Relaxed surfaces of Ga4Si3Ni7 (R3)

Miller indices refer to the conventional cell with roughly a = 10.6 Å, c = 4.9 Å. A slab's termination, or an adsorbate's site, needn't be the most stable one. Unless it was free, the lattice is the bulk crystal's, which may come from another functional.

A (14-50) slab with H added as an adsorbate (Ga40HNi70Si30), relaxed in r2SCAN with the first 84 atoms held:
141
Lattice="9.8289 0 0 1.6381 16.2626 0 0 0 22.3474" pbc="T T F"
Ga 1.629 5.859 5.631
Ga 6.544 5.859 5.631
Ga 3.268 1.15 5.681
Ga 8.183 1.15 5.681
Ga 1.684 12.749 5.653
Ga 6.598 12.749 5.653
Ga 3.236 15.117 5.709
Ga 8.15 15.117 5.709
Si 4.924 3.53 5.869
Si 9.839 3.53 5.869
Si 3.214 8.054 5.908
Si 8.128 8.054 5.908
Ni 5.648 8.254 5.879
Ni 10.563 8.254 5.879
Ni 2.555 10.332 5.886
Ni 7.47 10.332 5.886
Si 4.993 10.524 5.928
Si 9.907 10.524 5.928
Ni 0.821 1.321 5.99
Ni 5.736 1.321 5.99
Ni 4.081 5.768 6.012
Ni 8.996 5.768 6.012
Ni 4.141 12.739 6.001
Ni 9.055 12.739 6.001
Ni 5.684 15.058 6.009
Ni 10.598 15.058 6.009
Ni 2.473 3.516 6.066
Ni 7.388 3.516 6.066
Ni 4.053 9.239 7.842
Ni 8.967 9.239 7.842
Si 4.878 13.962 7.821
Si 9.792 13.962 7.821
Ga 4.907 0.043 7.859
Ga 9.822 0.043 7.859
Si 1.672 2.271 7.873
Si 6.587 2.271 7.873
Ni 4.104 2.469 7.87
Ni 9.018 2.469 7.87
Ni 0.845 4.528 7.876
Ni 5.759 4.528 7.876
Si 3.299 4.694 7.903
Si 8.213 4.694 7.903
Ga 5.087 6.958 7.867
Ga 10.002 6.958 7.867
Ga 1.603 9.309 7.906
Ga 6.517 9.309 7.906
Ga 3.191 11.581 7.884
Ga 8.106 11.581 7.884
Ni 2.65 6.961 7.978
Ni 7.564 6.961 7.978
Ni 5.649 11.769 7.985
Ni 10.563 11.769 7.985
Ni 4.073 16.175 8.044
Ni 8.987 16.175 8.044
Ni 2.439 13.94 8.06
Ni 7.353 13.94 8.06
Ni 2.419 3.428 9.764
Ni 7.334 3.428 9.764
Si 3.289 8.168 9.847
Si 8.204 8.168 9.847
Ni 4.101 12.92 9.821
Ni 9.016 12.92 9.821
Ni 5.74 14.95 9.837
Ni 10.654 14.95 9.837
Ni 1.059 1.162 9.914
Ga 3.469 1.162 9.914
Ni 5.973 1.162 9.914
Ga 8.384 1.162 9.914
Ga 4.888 3.498 9.948
Ga 9.802 3.498 9.948
Ga 1.611 5.772 9.908
Ga 6.526 5.772 9.908
Ni 4.057 5.966 9.939
Ni 8.972 5.966 9.939
Ga 4.888 10.478 9.885
Ga 9.802 10.478 9.885
Si 1.651 12.702 9.916
Si 6.565 12.702 9.916
Ni 2.419 10.353 10.038
Ni 7.334 10.353 10.038
Si 3.289 15.14 9.978
Si 8.204 15.14 9.978
Ni 0.825 8.14 10.083
Ni 5.74 8.14 10.083
Ni 2.435 13.862 11.727
Ni 7.346 13.855 11.73
Ni 2.492 7.113 11.829
Ni 7.372 7.085 11.848
Ni 8.985 9.145 11.82
Ni 4.102 9.159 11.833
Ni 2.476 0.154 11.882
Ni 7.39 0.155 11.881
Si 1.639 2.354 11.903
Si 6.547 2.354 11.9
Ga 3.203 4.685 11.925
Ga 8.125 4.652 11.879
Si 4.927 6.914 11.93
Ga 3.446 11.6 11.95
Ni 5.913 11.623 11.886
Ni 10.828 11.648 11.881
Ga 1.669 16.223 11.939
Ga 6.583 16.222 11.937
Ni 4.091 2.339 12.034
Ni 9.006 2.327 12.043
Ni 0.748 4.576 11.97
Ni 5.658 4.593 11.985
Si 9.845 6.911 11.967
Si 6.548 9.323 12.033
Si 1.621 9.352 12.002
Ga 8.357 11.593 11.953
Ga 4.893 13.98 11.981
Ga 9.805 13.986 11.98
Ni 10.621 8.128 13.738
Ni 0.841 1.258 13.828
Ni 5.748 1.261 13.825
Ni 2.461 3.373 13.839
Ni 7.378 3.359 13.833
Ni 9.093 5.759 13.825
Ni 5.679 8.066 13.781
Ni 2.411 10.543 13.849
Ni 4.2 5.836 13.87
Ni 7.337 10.506 13.852
Si 1.677 12.85 13.879
Ni 4.131 12.794 13.933
Si 6.593 12.831 13.879
Ni 9.036 12.801 13.93
Ni 5.729 15.143 13.925
Ni 10.644 15.142 13.93
Si 3.283 1.134 13.955
Si 8.196 1.125 13.958
Si 4.916 3.489 13.963
Si 9.849 3.487 13.96
Ga 6.686 5.737 14.088
Ga 8.186 8.132 14.143
Ga 3.204 8.203 14.077
Ga 1.702 5.809 14.155
Ga 4.899 10.453 14.203
Ga 9.804 10.456 14.189
Ga 3.268 15.12 14.181
Ga 8.18 15.123 14.183
H 5.145 6.801 14.84

A (14-50) slab with H added as an adsorbate (Ga40HNi70Si30), relaxed in r2SCAN with the first 84 atoms held:
141
Lattice="9.8289 0 0 1.6381 16.2626 0 0 0 22.3474" pbc="T T F"
Ga 1.629 5.859 5.631
Ga 6.544 5.859 5.631
Ga 3.268 1.15 5.681
Ga 8.183 1.15 5.681
Ga 1.684 12.749 5.653
Ga 6.598 12.749 5.653
Ga 3.236 15.117 5.709
Ga 8.15 15.117 5.709
Si 4.924 3.53 5.869
Si 9.839 3.53 5.869
Si 3.214 8.054 5.908
Si 8.128 8.054 5.908
Ni 5.648 8.254 5.879
Ni 10.563 8.254 5.879
Ni 2.555 10.332 5.886
Ni 7.47 10.332 5.886
Si 4.993 10.524 5.928
Si 9.907 10.524 5.928
Ni 0.821 1.321 5.99
Ni 5.736 1.321 5.99
Ni 4.081 5.768 6.012
Ni 8.996 5.768 6.012
Ni 4.141 12.739 6.001
Ni 9.055 12.739 6.001
Ni 5.684 15.058 6.009
Ni 10.598 15.058 6.009
Ni 2.473 3.516 6.066
Ni 7.388 3.516 6.066
Ni 4.053 9.239 7.842
Ni 8.967 9.239 7.842
Si 4.878 13.962 7.821
Si 9.792 13.962 7.821
Ga 4.907 0.043 7.859
Ga 9.822 0.043 7.859
Si 1.672 2.271 7.873
Si 6.587 2.271 7.873
Ni 4.104 2.469 7.87
Ni 9.018 2.469 7.87
Ni 0.845 4.528 7.876
Ni 5.759 4.528 7.876
Si 3.299 4.694 7.903
Si 8.213 4.694 7.903
Ga 5.087 6.958 7.867
Ga 10.002 6.958 7.867
Ga 1.603 9.309 7.906
Ga 6.517 9.309 7.906
Ga 3.191 11.581 7.884
Ga 8.106 11.581 7.884
Ni 2.65 6.961 7.978
Ni 7.564 6.961 7.978
Ni 5.649 11.769 7.985
Ni 10.563 11.769 7.985
Ni 4.073 16.175 8.044
Ni 8.987 16.175 8.044
Ni 2.439 13.94 8.06
Ni 7.353 13.94 8.06
Ni 2.419 3.428 9.764
Ni 7.334 3.428 9.764
Si 3.289 8.168 9.847
Si 8.204 8.168 9.847
Ni 4.101 12.92 9.821
Ni 9.016 12.92 9.821
Ni 5.74 14.95 9.837
Ni 10.654 14.95 9.837
Ni 1.059 1.162 9.914
Ga 3.469 1.162 9.914
Ni 5.973 1.162 9.914
Ga 8.384 1.162 9.914
Ga 4.888 3.498 9.948
Ga 9.802 3.498 9.948
Ga 1.611 5.772 9.908
Ga 6.526 5.772 9.908
Ni 4.057 5.966 9.939
Ni 8.972 5.966 9.939
Ga 4.888 10.478 9.885
Ga 9.802 10.478 9.885
Si 1.651 12.702 9.916
Si 6.565 12.702 9.916
Ni 2.419 10.353 10.038
Ni 7.334 10.353 10.038
Si 3.289 15.14 9.978
Si 8.204 15.14 9.978
Ni 0.825 8.14 10.083
Ni 5.74 8.14 10.083
Ni 2.432 13.863 11.729
Ni 7.346 13.867 11.729
Ni 2.479 7.092 11.843
Ni 7.409 7.1 11.831
Ni 4.079 9.16 11.823
Ni 9.009 9.165 11.824
Ni 7.378 0.145 11.879
Ni 2.464 0.167 11.891
Si 6.525 2.347 11.899
Si 1.621 2.366 11.917
Ni 5.636 4.579 11.943
Ga 3.179 4.679 11.897
Ga 8.095 4.661 11.887
Ga 3.445 11.602 11.949
Ni 5.913 11.637 11.88
Ni 10.828 11.632 11.881
Ga 1.662 16.222 11.943
Ga 6.566 16.235 11.935
Ni 8.982 2.32 12.014
Ni 0.739 4.579 11.998
Si 4.946 6.936 11.956
Si 9.834 6.927 11.964
Si 1.642 9.334 12.012
Si 6.557 9.338 12.005
Ga 8.357 11.601 11.952
Ga 4.89 13.988 11.982
Ga 9.805 13.977 11.982
Ni 4.027 2.352 12.078
Ni 5.743 8.136 13.746
Ni 0.831 1.277 13.826
Ni 5.738 1.252 13.825
Ni 7.356 3.365 13.827
Ni 4.187 5.814 13.782
Ni 9.046 5.762 13.803
Ni 0.822 8.123 13.757
Ni 2.433 10.508 13.841
Ni 7.341 10.501 13.843
Si 8.188 1.128 13.948
Ni 2.507 3.45 13.931
Si 4.959 3.492 13.931
Si 9.775 3.466 13.935
Si 1.675 12.83 13.879
Ni 4.122 12.797 13.93
Si 6.589 12.831 13.876
Ni 9.035 12.792 13.936
Ni 5.722 15.148 13.929
Ni 10.632 15.136 13.93
Si 3.265 1.134 13.982
Ga 1.645 5.833 14.13
Ga 8.198 8.135 14.15
Ga 6.602 5.8 14.155
Ga 3.289 8.144 14.154
Ga 9.82 10.45 14.189
Ga 4.905 10.457 14.195
Ga 3.257 15.124 14.18
Ga 8.17 15.115 14.183
H 2.348 4.427 15.134

A (14-50) slab with S added as an adsorbate (Ga40Ni70SSi30), relaxed in r2SCAN with the first 84 atoms held:
141
Lattice="9.8289 0 0 1.6381 16.2626 0 0 0 22.3474" pbc="T T F"
Ga 1.629 5.859 5.631
Ga 6.544 5.859 5.631
Ga 3.268 1.15 5.681
Ga 8.183 1.15 5.681
Ga 1.684 12.749 5.653
Ga 6.598 12.749 5.653
Ga 3.236 15.117 5.709
Ga 8.15 15.117 5.709
Si 4.924 3.53 5.869
Si 9.839 3.53 5.869
Si 3.214 8.054 5.908
Si 8.128 8.054 5.908
Ni 5.648 8.254 5.879
Ni 10.563 8.254 5.879
Ni 2.555 10.332 5.886
Ni 7.47 10.332 5.886
Si 4.993 10.524 5.928
Si 9.907 10.524 5.928
Ni 0.821 1.321 5.99
Ni 5.736 1.321 5.99
Ni 4.081 5.768 6.012
Ni 8.996 5.768 6.012
Ni 4.141 12.739 6.001
Ni 9.055 12.739 6.001
Ni 5.684 15.058 6.009
Ni 10.598 15.058 6.009
Ni 2.473 3.516 6.066
Ni 7.388 3.516 6.066
Ni 4.053 9.239 7.842
Ni 8.967 9.239 7.842
Si 4.878 13.962 7.821
Si 9.792 13.962 7.821
Ga 4.907 0.043 7.859
Ga 9.822 0.043 7.859
Si 1.672 2.271 7.873
Si 6.587 2.271 7.873
Ni 4.104 2.469 7.87
Ni 9.018 2.469 7.87
Ni 0.845 4.528 7.876
Ni 5.759 4.528 7.876
Si 3.299 4.694 7.903
Si 8.213 4.694 7.903
Ga 5.087 6.958 7.867
Ga 10.002 6.958 7.867
Ga 1.603 9.309 7.906
Ga 6.517 9.309 7.906
Ga 3.191 11.581 7.884
Ga 8.106 11.581 7.884
Ni 2.65 6.961 7.978
Ni 7.564 6.961 7.978
Ni 5.649 11.769 7.985
Ni 10.563 11.769 7.985
Ni 4.073 16.175 8.044
Ni 8.987 16.175 8.044
Ni 2.439 13.94 8.06
Ni 7.353 13.94 8.06
Ni 2.419 3.428 9.764
Ni 7.334 3.428 9.764
Si 3.289 8.168 9.847
Si 8.204 8.168 9.847
Ni 4.101 12.92 9.821
Ni 9.016 12.92 9.821
Ni 5.74 14.95 9.837
Ni 10.654 14.95 9.837
Ni 1.059 1.162 9.914
Ga 3.469 1.162 9.914
Ni 5.973 1.162 9.914
Ga 8.384 1.162 9.914
Ga 4.888 3.498 9.948
Ga 9.802 3.498 9.948
Ga 1.611 5.772 9.908
Ga 6.526 5.772 9.908
Ni 4.057 5.966 9.939
Ni 8.972 5.966 9.939
Ga 4.888 10.478 9.885
Ga 9.802 10.478 9.885
Si 1.651 12.702 9.916
Si 6.565 12.702 9.916
Ni 2.419 10.353 10.038
Ni 7.334 10.353 10.038
Si 3.289 15.14 9.978
Si 8.204 15.14 9.978
Ni 0.825 8.14 10.083
Ni 5.74 8.14 10.083
Ni 2.433 13.862 11.725
Ni 7.345 13.854 11.726
Ni 2.505 7.119 11.806
Ni 4.108 9.175 11.821
Ni 9.01 9.177 11.807
Ni 2.446 0.138 11.894
Ni 7.383 0.137 11.856
Si 1.631 2.333 11.877
Si 6.527 2.322 11.907
Ga 3.189 4.676 11.879
Ga 8.114 4.661 11.95
Ni 7.42 7.095 11.851
Ni 5.912 11.629 11.882
Ga 8.36 11.599 11.949
Ni 10.829 11.637 11.875
Ga 1.646 16.216 11.941
Ga 6.562 16.211 11.911
Ni 4.041 2.331 12.023
Ni 5.669 4.537 12.004
Si 4.922 6.923 11.964
Si 9.876 6.938 11.957
Si 1.654 9.347 11.994
Si 6.573 9.343 12.007
Ga 3.443 11.6 11.951
Ga 4.89 13.973 11.978
Ga 9.805 13.974 11.98
Ni 8.991 2.348 12.14
Ni 0.702 4.538 12.059
Ni 5.752 8.148 13.743
Ni 0.859 8.18 13.742
Ni 0.861 1.213 13.827
Ni 5.687 1.169 13.821
Ni 2.462 3.389 13.816
Ni 4.157 5.75 13.817
Ni 2.429 10.496 13.842
Si 8.145 1.054 13.944
Ni 7.17 3.295 13.885
Ni 9.074 5.989 13.852
Ni 7.344 10.534 13.851
Si 1.682 12.815 13.879
Ni 4.135 12.784 13.932
Si 6.591 12.833 13.877
Ni 9.034 12.791 13.933
Ni 5.737 15.137 13.915
Ni 10.643 15.094 13.938
Si 3.269 1.124 13.966
Si 4.848 3.433 13.99
Si 9.964 3.396 14.011
Ga 6.574 5.85 14.027
Ga 1.715 5.847 14.092
Ga 3.307 8.139 14.146
Ga 8.216 8.234 14.177
Ga 4.907 10.454 14.195
Ga 9.831 10.478 14.218
Ga 3.267 15.09 14.178
Ga 8.176 15.093 14.202
S 8.607 4.329 15.39

A (14-50) slab with S added as an adsorbate (Ga40Ni70SSi30), relaxed in r2SCAN with the first 84 atoms held:
141
Lattice="9.8289 0 0 1.6381 16.2626 0 0 0 22.3474" pbc="T T F"
Ga 1.629 5.859 5.631
Ga 6.544 5.859 5.631
Ga 3.268 1.15 5.681
Ga 8.183 1.15 5.681
Ga 1.684 12.749 5.653
Ga 6.598 12.749 5.653
Ga 3.236 15.117 5.709
Ga 8.15 15.117 5.709
Si 4.924 3.53 5.869
Si 9.839 3.53 5.869
Si 3.214 8.054 5.908
Si 8.128 8.054 5.908
Ni 5.648 8.254 5.879
Ni 10.563 8.254 5.879
Ni 2.555 10.332 5.886
Ni 7.47 10.332 5.886
Si 4.993 10.524 5.928
Si 9.907 10.524 5.928
Ni 0.821 1.321 5.99
Ni 5.736 1.321 5.99
Ni 4.081 5.768 6.012
Ni 8.996 5.768 6.012
Ni 4.141 12.739 6.001
Ni 9.055 12.739 6.001
Ni 5.684 15.058 6.009
Ni 10.598 15.058 6.009
Ni 2.473 3.516 6.066
Ni 7.388 3.516 6.066
Ni 4.053 9.239 7.842
Ni 8.967 9.239 7.842
Si 4.878 13.962 7.821
Si 9.792 13.962 7.821
Ga 4.907 0.043 7.859
Ga 9.822 0.043 7.859
Si 1.672 2.271 7.873
Si 6.587 2.271 7.873
Ni 4.104 2.469 7.87
Ni 9.018 2.469 7.87
Ni 0.845 4.528 7.876
Ni 5.759 4.528 7.876
Si 3.299 4.694 7.903
Si 8.213 4.694 7.903
Ga 5.087 6.958 7.867
Ga 10.002 6.958 7.867
Ga 1.603 9.309 7.906
Ga 6.517 9.309 7.906
Ga 3.191 11.581 7.884
Ga 8.106 11.581 7.884
Ni 2.65 6.961 7.978
Ni 7.564 6.961 7.978
Ni 5.649 11.769 7.985
Ni 10.563 11.769 7.985
Ni 4.073 16.175 8.044
Ni 8.987 16.175 8.044
Ni 2.439 13.94 8.06
Ni 7.353 13.94 8.06
Ni 2.419 3.428 9.764
Ni 7.334 3.428 9.764
Si 3.289 8.168 9.847
Si 8.204 8.168 9.847
Ni 4.101 12.92 9.821
Ni 9.016 12.92 9.821
Ni 5.74 14.95 9.837
Ni 10.654 14.95 9.837
Ni 1.059 1.162 9.914
Ga 3.469 1.162 9.914
Ni 5.973 1.162 9.914
Ga 8.384 1.162 9.914
Ga 4.888 3.498 9.948
Ga 9.802 3.498 9.948
Ga 1.611 5.772 9.908
Ga 6.526 5.772 9.908
Ni 4.057 5.966 9.939
Ni 8.972 5.966 9.939
Ga 4.888 10.478 9.885
Ga 9.802 10.478 9.885
Si 1.651 12.702 9.916
Si 6.565 12.702 9.916
Ni 2.419 10.353 10.038
Ni 7.334 10.353 10.038
Si 3.289 15.14 9.978
Si 8.204 15.14 9.978
Ni 0.825 8.14 10.083
Ni 5.74 8.14 10.083
Ni 2.473 7.104 11.814
Ni 7.394 7.077 11.816
Ni 4.078 9.15 11.821
Ni 8.966 9.141 11.835
Ni 7.357 13.836 11.794
Ni 2.495 13.862 11.762
Ni 2.486 0.142 11.944
Ni 7.392 0.165 11.879
Si 1.639 2.362 11.896
Si 6.553 2.37 11.884
Ga 3.185 4.692 11.89
Ga 8.102 4.671 11.896
Ga 3.453 11.582 11.933
Ni 5.939 11.64 11.938
Ga 8.397 11.562 11.922
Ni 10.832 11.66 11.88
Ga 9.841 14.006 11.945
Ga 1.661 16.247 11.922
Ga 6.59 16.237 11.917
Ni 9.01 2.347 12.023
Ni 4.075 2.368 12.003
Ni 0.73 4.584 11.964
Ni 5.647 4.592 11.961
Si 4.92 6.911 11.974
Si 9.841 6.913 11.984
Si 1.613 9.335 11.987
Si 6.527 9.296 11.981
Ga 4.93 13.969 12.035
Ni 0.83 8.137 13.746
Ni 5.733 8.082 13.75
Ni 0.842 1.313 13.834
Ni 5.764 1.306 13.806
Ni 2.43 3.45 13.824
Ni 7.358 3.382 13.827
Ni 4.141 5.76 13.832
Ni 9.049 5.758 13.829
Ni 2.426 10.439 13.812
Ni 7.367 10.398 13.802
Si 6.786 12.657 13.892
Si 1.595 12.797 13.918
Ni 9.08 12.832 13.88
Ni 10.615 15.175 13.923
Si 8.21 1.168 13.952
Si 3.298 1.299 13.989
Si 4.906 3.509 13.961
Si 9.813 3.511 13.961
Ni 3.864 12.768 13.968
Ga 3.195 15.176 14.047
Ni 5.668 15.413 13.974
Ga 4.898 10.413 14.127
Ga 8.173 15.17 14.122
Ga 1.668 5.824 14.151
Ga 6.59 5.784 14.161
Ga 3.282 8.104 14.153
Ga 8.204 8.085 14.157
Ga 9.829 10.452 14.202
S 5.458 13.603 15.325

A (14-50) slab with S added as an adsorbate (Ga40Ni70SSi30), relaxed in r2SCAN with the first 84 atoms held:
141
Lattice="9.8289 0 0 1.6381 16.2626 0 0 0 22.3474" pbc="T T F"
Ga 1.677 5.803 5.704
Ga 6.591 5.803 5.704
Ga 3.285 8.133 5.704
Ga 8.199 8.133 5.704
Ga 4.907 10.451 5.658
Ga 9.822 10.451 5.658
Ga 3.257 15.121 5.67
Ga 8.172 15.121 5.67
Si 3.273 1.14 5.891
Si 8.187 1.14 5.891
Si 4.912 3.497 5.886
Si 9.826 3.497 5.886
Ni 4.126 12.794 5.919
Ni 9.04 12.794 5.919
Ni 5.72 15.147 5.921
Ni 10.635 15.147 5.921
Ni 0.827 1.271 6.019
Ni 5.742 1.271 6.019
Ni 2.448 3.383 6.014
Ni 7.362 3.383 6.014
Ni 4.139 5.764 6.027
Ni 9.054 5.764 6.027
Ni 2.433 10.509 6.005
Ni 7.348 10.509 6.005
Si 1.677 12.834 5.968
Si 6.592 12.834 5.968
Ni 0.823 8.124 6.102
Ni 5.738 8.124 6.102
Ni 4.079 2.334 7.812
Ni 8.994 2.334 7.812
Si 1.643 9.338 7.834
Si 6.557 9.338 7.834
Si 1.626 2.354 7.941
Si 6.541 2.354 7.941
Ni 0.725 4.575 7.888
Ni 5.639 4.575 7.888
Ga 3.182 4.672 7.948
Ga 8.096 4.672 7.948
Si 4.931 6.917 7.87
Si 9.846 6.917 7.87
Ga 3.445 11.6 7.897
Ga 8.359 11.6 7.897
Ga 4.892 13.983 7.865
Ga 9.806 13.983 7.865
Ga 1.664 16.225 7.907
Ga 6.579 16.225 7.907
Ni 2.47 0.156 7.962
Ni 7.385 0.156 7.962
Ni 2.488 7.106 8.025
Ni 7.403 7.106 8.025
Ni 4.092 9.165 8.026
Ni 9.007 9.165 8.026
Ni 5.914 11.634 7.965
Ni 10.828 11.634 7.965
Ni 2.433 13.861 8.117
Ni 7.347 13.861 8.117
Ni 0.825 8.14 9.764
Ni 5.74 8.14 9.764
Ni 2.419 10.353 9.809
Ni 7.334 10.353 9.809
Ni 1.059 1.162 9.934
Ga 3.469 1.162 9.934
Ni 5.973 1.162 9.934
Ga 8.384 1.162 9.934
Ga 4.888 3.498 9.899
Ga 9.802 3.498 9.899
Ga 1.611 5.772 9.94
Ga 6.526 5.772 9.94
Ni 4.057 5.966 9.908
Ni 8.972 5.966 9.908
Si 1.651 12.702 9.932
Si 6.565 12.702 9.932
Si 3.289 15.14 9.869
Si 8.204 15.14 9.869
Si 3.289 8.168 10
Si 8.204 8.168 10
Ga 4.888 10.478 9.962
Ga 9.802 10.478 9.962
Ni 4.101 12.92 10.026
Ni 9.016 12.92 10.026
Ni 5.74 14.95 10.011
Ni 10.654 14.95 10.011
Ni 2.419 3.428 10.083
Ni 7.334 3.428 10.083
Ni 2.454 13.941 11.773
Ni 7.373 13.937 11.774
Ni 4.08 16.156 11.799
Ni 8.998 16.16 11.81
Ni 4.121 2.43 11.948
Si 3.291 4.664 11.931
Si 8.229 4.68 11.929
Ga 10.007 6.924 11.948
Ni 7.544 6.985 11.944
Ga 1.635 9.316 11.896
Ga 6.56 9.34 11.91
Ga 3.251 11.585 11.946
Ga 8.159 11.582 11.937
Ni 10.633 11.745 11.88
Ni 5.695 11.77 11.861
Ga 4.914 0.018 11.977
Ga 9.83 0.027 11.986
Si 1.676 2.239 11.957
Si 6.589 2.249 11.973
Ni 9.011 2.442 11.966
Ni 0.841 4.493 11.961
Ni 5.755 4.511 12.011
Ga 5.086 6.94 12.013
Ni 2.688 6.97 11.98
Ni 9.038 9.212 11.989
Si 9.816 13.94 12.023
Si 4.894 13.951 12.03
Ni 4.097 9.199 12.108
Ni 2.457 3.436 13.769
Ni 7.405 3.463 13.785
Ni 9.036 5.736 13.833
Ni 9.085 12.711 13.848
Ni 5.714 15.041 13.845
Ni 10.622 15.03 13.837
Ni 5.777 1.238 13.854
Ni 0.854 1.289 13.854
Ni 4.111 5.528 13.88
Ni 0.828 8.19 13.918
Ni 2.528 10.396 13.921
Ni 7.54 10.414 13.941
Si 5.046 10.521 13.909
Si 9.933 10.482 13.93
Ni 4.185 12.731 13.858
Si 4.922 3.383 13.994
Si 9.839 3.481 13.967
Si 8.302 8.11 13.978
Si 3.162 8.153 13.992
Ni 6.015 8.27 13.956
Ga 6.625 5.785 14.097
Ga 3.262 15.098 14.134
Ga 8.181 15.08 14.142
Ga 3.297 1.114 14.192
Ga 8.22 1.116 14.172
Ga 1.645 5.779 14.163
Ga 1.717 12.76 14.203
Ga 6.634 12.754 14.203
S 4.551 7.25 15.382
